Relaxed surfaces of CsGe2SiP3 (C2/m)

Miller indices refer to the conventional cell with roughly a = 16.0 Å, b = 3.6 Å, c = 12.4 Å, beta = 102.7°. A slab's termination, or an adsorbate's site, needn't be the most stable one. Unless it was free, the lattice is the bulk crystal's, which may come from another functional.

A (001) slab (2 Cs, 4 Ge, 6 P and 2 Si atoms), relaxed in r2SCAN+rVV10:
14
Lattice="3.6351 0 0 -1.8176 8.0811 0 0 0 25.2874" pbc="T T F"
Ge 0 2.97 8.326
Cs 0 7.64 8.35
P 1.818 4.517 8.619
P 0 1.677 10.486
Ge 1.818 4.8 10.913
Si 1.818 2.5 11.549
P 0 6.148 11.566
P 1.818 1.934 13.722
Si 0 5.581 13.738
Ge 0 3.281 14.375
P 1.818 6.404 14.801
P 0 3.564 16.669
Cs 1.818 0.441 16.937
Ge 1.818 5.111 16.962

A (100) slab (4 Cs, 8 Ge, 12 P and 4 Si atoms), relaxed in r2SCAN+rVV10:
28
Lattice="3.6351 0 0 0 12.3097 0 0 0 29.8159" pbc="T T F"
P 0 11.295 8.12
Cs 1.818 4.468 8.615
Ge 0 1.293 8.974
P 1.818 8.187 9.121
Si 1.818 10.455 9.194
P 1.818 1.376 10.563
Ge 0 7.86 10.574
Ge 1.818 11.515 11.338
P 0 5.685 11.356
Si 0 8.956 12.7
P 0 11.195 12.804
Ge 1.818 5.754 12.921
Cs 0 2.471 13.474
P 1.818 8.086 13.742
P 1.818 0.735 16.073
Cs 0 6.351 16.342
Ge 1.818 3.068 16.894
P 0 9.936 17.012
Si 0 12.175 17.116
P 0 3.136 18.46
Ge 1.818 9.616 18.478
Ge 0 0.962 19.241
P 1.818 7.446 19.253
Si 1.818 10.676 20.622
P 1.818 0.634 20.695
Ge 0 7.529 20.842
Cs 1.818 4.353 21.201
P 0 9.837 21.695

A (20-1) slab (4 Cs, 8 Ge, 12 P and 4 Si atoms), relaxed in r2SCAN+rVV10:
28
Lattice="3.6351 0 0 1.8176 13.1869 0 0 0 28.5208" pbc="T T F"
P 3.635 1.502 8.163
Cs 3.635 7.641 8.543
P 3.635 11.337 8.499
Ge 1.818 0.363 9.128
P 1.818 4.572 9.267
Si 3.635 3.236 9.59
Ge 1.818 10.541 9.841
Ge 1.818 5.954 11.336
Si 1.818 0.022 11.503
P 1.818 11.908 11.891
Ge 3.635 2.888 11.955
P 3.635 5.099 12.632
P 1.818 1.766 12.932
Cs 3.635 8.966 12.877
Cs 1.818 4.221 15.644
P 3.635 11.421 15.589
P 1.818 8.088 15.889
P 3.635 1.279 16.63
Ge 1.818 10.299 16.566
Si 3.635 13.165 17.017
Ge 3.635 7.233 17.185
Ge 3.635 2.646 18.68
Si 1.818 9.951 18.93
P 3.635 8.615 19.253
Ge 3.635 12.823 19.393
P 1.818 1.849 20.022
Cs 1.818 5.546 19.978
P 1.818 11.685 20.358

A (112) slab (8 Cs, 16 Ge, 24 P and 8 Si atoms), relaxed in r2SCAN+rVV10 with the first 18 atoms held:
56
Lattice="8.283 0 0 -0.9966 14.2615 0 0 0 28.3808" pbc="T T F"
P 0.457 13.975 12.122
P 3.433 2.951 12.507
P 2.258 7.493 12.884
P 4.237 10.73 13.27
P 5.843 0.128 13.558
Cs 0.032 2.747 13.68
Ge 0.354 6.491 13.947
Si 0.258 10.17 14.06
Ge 2.52 9.394 14.168
Ge 1.377 13.403 14.213
Si 3.638 12.626 14.32
Ge 4.539 2.043 14.434
Cs 4.861 5.788 14.701
P 7.333 8.407 14.822
P -0.341 12.066 15.111
P 2.636 1.042 15.496
P 1.46 5.584 15.873
P 3.44 8.822 16.259
Ge 5.264 4.074 7.254
Cs 6.309 10.575 8.072
Ge 3.116 13.263 8.283
P 3.068 1.219 8.946
Si 4.959 2.465 8.964
P 1.337 11.591 8.958
P 4.599 4.861 9.263
P 2.619 9.851 9.615
Cs 1.112 4.481 10.049
P 4.719 12.752 10.115
P 6.571 1.934 10.457
Ge 1.017 8.448 10.936
Si 1.045 12.014 11.177
Ge 3.186 1.01 11.256
Ge 3.289 11.36 11.281
Si 5.405 0.262 11.395
Ge 5.373 3.836 11.413
Cs 5.509 7.819 11.405
P -0.266 10.326 11.884
P 4.162 12.47 16.497
Cs 7.667 0.716 16.976
Ge 7.803 4.698 16.968
Si -0.512 8.273 16.986
Ge 1.708 7.525 17.125
Ge 0.607 11.437 17.1
Si 2.852 10.783 17.204
Ge 3.876 0.087 17.445
P 6.606 6.601 17.924
Cs 3.781 4.054 18.332
P 7.461 10.044 18.266
P 1.277 12.945 18.766
P 0.295 3.674 19.118
Si -0.065 6.07 19.417
P 1.826 7.316 19.435
P 2.559 11.205 19.422
Ge 0.781 9.533 20.098
Cs 5.871 12.222 20.308
Ge 7.912 4.461 21.127

A (31-2) slab (8 Cs, 16 Ge, 24 P and 8 Si atoms), relaxed in r2SCAN+rVV10 with the first 24 atoms held:
56
Lattice="9.7487 0 0 3.4799 12.8486 0 0 0 27.1719" pbc="T T F"
P 0.557 1.898 11.387
P 8.278 9.482 11.747
Si 4.616 2.134 11.881
Ge 3.179 5.524 11.908
Cs 11.846 9.127 12.11
Cs 7.065 5.851 12.243
Ge 5.983 9.454 12.445
Si 4.546 12.844 12.472
P 10.633 5.497 12.606
P 5.125 0.232 12.966
Ge 10.41 3.299 13.276
P 4.287 3.837 13.344
P 12.59 12.206 13.828
Ge 6.468 12.744 13.896
P 8.273 2.963 14.205
P 6.245 10.547 14.566
Si 2.583 3.199 14.7
Ge 10.895 6.589 14.727
Cs 9.812 10.192 14.929
Cs 5.032 6.916 15.062
Si 8.782 1.06 15.291
Ge 3.95 10.519 15.264
P 8.599 6.562 15.425
P 3.092 1.297 15.785
P 6.962 10.144 8.231
Ge 9.251 10.45 8.293
P 10.137 8.459 8.59
P 3.045 0.892 8.654
Si 5.305 1.386 8.808
Ge 5.34 3.948 8.838
Cs 4.176 7.791 8.811
Cs 9.293 4.644 8.98
P 10.067 12.376 9.349
Ge 7.937 8.335 9.65
P 3.039 4.388 9.711
Si 6.531 11.778 9.746
Ge 2.687 2.258 10.506
P 6.305 2.535 10.555
P 4.797 11.124 11.014
Ge 8.469 11.702 11.074
Ge 8.408 4.341 16.098
P 2.332 4.919 16.157
P 7.093 0.66 16.617
Ge 0.962 0.936 16.665
Si 10.347 4.265 17.426
Ge 8.941 7.709 17.522
P 4.089 11.655 17.461
P 6.811 3.667 17.823
Cs 7.585 11.4 18.192
Ge 11.538 12.095 18.333
Si 8.092 1.809 18.364
Cs 2.953 8.253 18.361
P 10.352 2.303 18.518
P 6.74 7.584 18.582
Ge 7.627 5.593 18.879
P 9.916 5.899 18.941

A (11-2) slab (8 Cs, 16 Ge, 24 P and 8 Si atoms), relaxed in r2SCAN+rVV10 with the first 20 atoms held:
56
Lattice="8.283 0 0 4.0957 13.6693 0 0 0 28.4877" pbc="T T F"
P 8.148 11.479 12.349
P 8.939 3.663 12.547
P 4.94 13.617 12.489
P 5.234 1.404 12.822
P 5.046 5.12 12.881
P 10.121 7.258 13.021
Si 1.255 1.825 13.696
Ge 6.244 11.922 13.74
Cs 6.72 8.185 13.767
Ge 1.576 5.214 14.061
Ge 3.516 1.542 14.427
Ge 2.944 8.503 14.748
Cs 10.751 12.241 14.72
Si 3.837 4.932 14.792
P 7.35 13.168 15.467
P 8.33 1.636 15.607
P 8.141 5.352 15.665
P 4.436 3.093 15.941
P 4.248 6.809 15.999
P 9.323 8.947 16.139
Cs 4.619 8.385 8.177
Ge 4.616 4.502 8.332
Ge 7.94 11.861 8.598
Si 4.185 2.036 8.757
P 8.425 9.704 8.788
P 5.277 0.003 9.089
P 1.946 1.972 9.329
P 5.769 12.009 9.354
P 2.77 5.462 9.762
P 5.82 3.127 9.929
Cs 7.646 6.167 10.3
Si 2.056 0.173 10.643
Ge 6.937 10.244 10.655
Ge 2.395 3.551 10.988
Cs 11.291 10.533 11.227
Ge 8.389 13.542 11.302
Ge 3.776 6.783 11.571
Si 4.616 3.258 11.762
Si 8.759 3.498 16.726
Ge 5.412 13.643 16.917
Ge 9.082 6.884 17.185
Cs 6.18 9.893 17.261
Ge 2.698 3.205 17.5
Si 3.037 6.583 17.844
Ge 10.534 10.182 17.833
Cs 5.729 0.59 18.188
P 7.555 3.63 18.559
P 2.322 1.294 18.726
P 3.419 8.416 19.133
P 3.146 4.785 19.159
P 8.098 6.753 19.399
Si 9.19 4.72 19.73
P 9.046 10.722 19.7
Ge 9.531 8.565 19.889
Ge 8.76 2.255 20.156
Cs 4.569 12.041 20.31

A (51-1) slab (10 Cs, 20 Ge, 30 P and 10 Si atoms), relaxed in r2SCAN+rVV10 with the first 28 atoms held:
70
Lattice="12.1611 0 0 -4.4819 12.0272 0 0 0 28.5448" pbc="T T F"
Cs 4.368 4.333 12.029
P 2.069 9.72 11.986
Si -0.311 0.994 12.356
P 7.776 10.875 12.892
Ge 7.593 1.614 13.018
P 5.341 7.942 12.994
P 7.771 3.913 13.137
Ge 10.155 4.183 13.072
Ge 2.958 7.671 13.059
Ge 5.519 10.24 13.113
P 5.337 0.979 13.239
Si 1.263 10.861 13.774
P 11.043 2.134 14.145
Cs 8.744 7.521 14.102
Cs 1.652 4.419 14.443
P -0.647 9.806 14.4
Si 9.133 1.08 14.77
P 5.059 10.962 15.306
Ge 4.876 1.701 15.432
P 2.624 8.028 15.408
Ge 7.438 4.269 15.486
Ge 0.241 7.758 15.473
Ge 2.803 10.326 15.527
P 5.055 3.999 15.551
P 2.62 1.065 15.653
Si -1.454 10.947 16.188
Cs 6.027 7.608 16.516
P 8.326 2.221 16.559
Ge 0.076 2.176 6.854
P 2.333 2.07 7.855
Ge 8.399 9.075 8.076
P 1.063 3.814 8.281
P 11.319 0.734 8.722
Cs 2.279 7.124 8.735
Si 6.595 10.516 9.022
Cs 7.521 4.479 9.188
Si 1.374 0.727 9.389
P 4.588 9.61 9.521
P -2.279 10.635 9.484
P 7.944 7.843 10.296
Ge 10.281 1.55 10.649
Ge 5.545 7.568 10.58
P 10.497 3.837 10.727
Ge 0.717 3.984 10.654
P 8.032 0.899 10.806
Ge 8.054 10.083 10.774
P 1.553 1.82 11.404
Cs -0.759 7.615 11.386
Si 3.962 10.769 11.35
P -3.318 10.121 17.141
Si 6.434 1.172 17.195
Cs -1.007 4.326 17.158
P 2.364 11.042 17.739
Ge 2.341 1.857 17.771
P -0.101 8.104 17.817
Ge -2.482 7.956 17.89
Ge 0.115 10.391 17.896
Ge 4.851 4.373 17.965
P 2.452 4.097 18.249
P 5.808 2.33 19.024
P 0.513 1.306 19.06
Si -3.139 11.213 19.155
Cs 2.875 7.462 19.357
Si 3.801 1.424 19.523
Cs 8.116 4.817 19.81
P -0.924 11.207 19.822
P -2.829 8.126 20.264
Ge 1.997 2.866 20.468
P 8.063 9.87 20.69
Ge -1.842 9.765 21.691

A (40-1) slab (6 Cs, 12 Ge, 18 P and 6 Si atoms), relaxed in r2SCAN+rVV10:
42
Lattice="3.6351 0 0 1.8176 24.1979 0 0 0 28.9055" pbc="T T F"
P 3.635 11.262 8.195
P 1.818 14.52 8.301
Si 3.635 13.36 9.032
Ge 1.818 10.47 9.445
P 1.818 8.16 9.518
Ge 1.818 16.411 9.836
Cs 3.635 19.402 10.535
Cs 1.818 4.769 10.588
Ge 3.635 7.811 11.038
Ge 3.635 13.696 11.395
P 3.635 16.006 11.377
Si 1.818 10.842 11.813
P 3.635 22.848 12.249
P 3.635 1.919 12.258
P 3.635 9.715 12.571
P 1.818 12.916 12.672
Si 1.818 0.776 13
Ge 1.818 22.099 13.544
P 1.818 19.8 13.608
Ge 3.635 3.9 13.795
Cs 1.818 7.325 14.434
Cs 1.818 15.949 14.472
Ge 3.635 19.373 15.111
P 1.818 3.474 15.297
Ge 1.818 1.175 15.362
Si 1.818 22.498 15.905
P 1.818 10.357 16.234
P 3.635 13.559 16.335
P 3.635 21.355 16.648
P 3.635 0.426 16.656
Si 1.818 12.431 17.093
P 3.635 7.268 17.529
Ge 3.635 9.578 17.511
Ge 3.635 15.463 17.867
Cs 1.818 18.505 18.317
Cs 3.635 3.872 18.37
Ge 1.818 6.863 19.07
P 1.818 15.113 19.388
Ge 1.818 12.803 19.46
Si 3.635 9.913 19.874
P 1.818 8.754 20.604
P 3.635 12.011 20.711
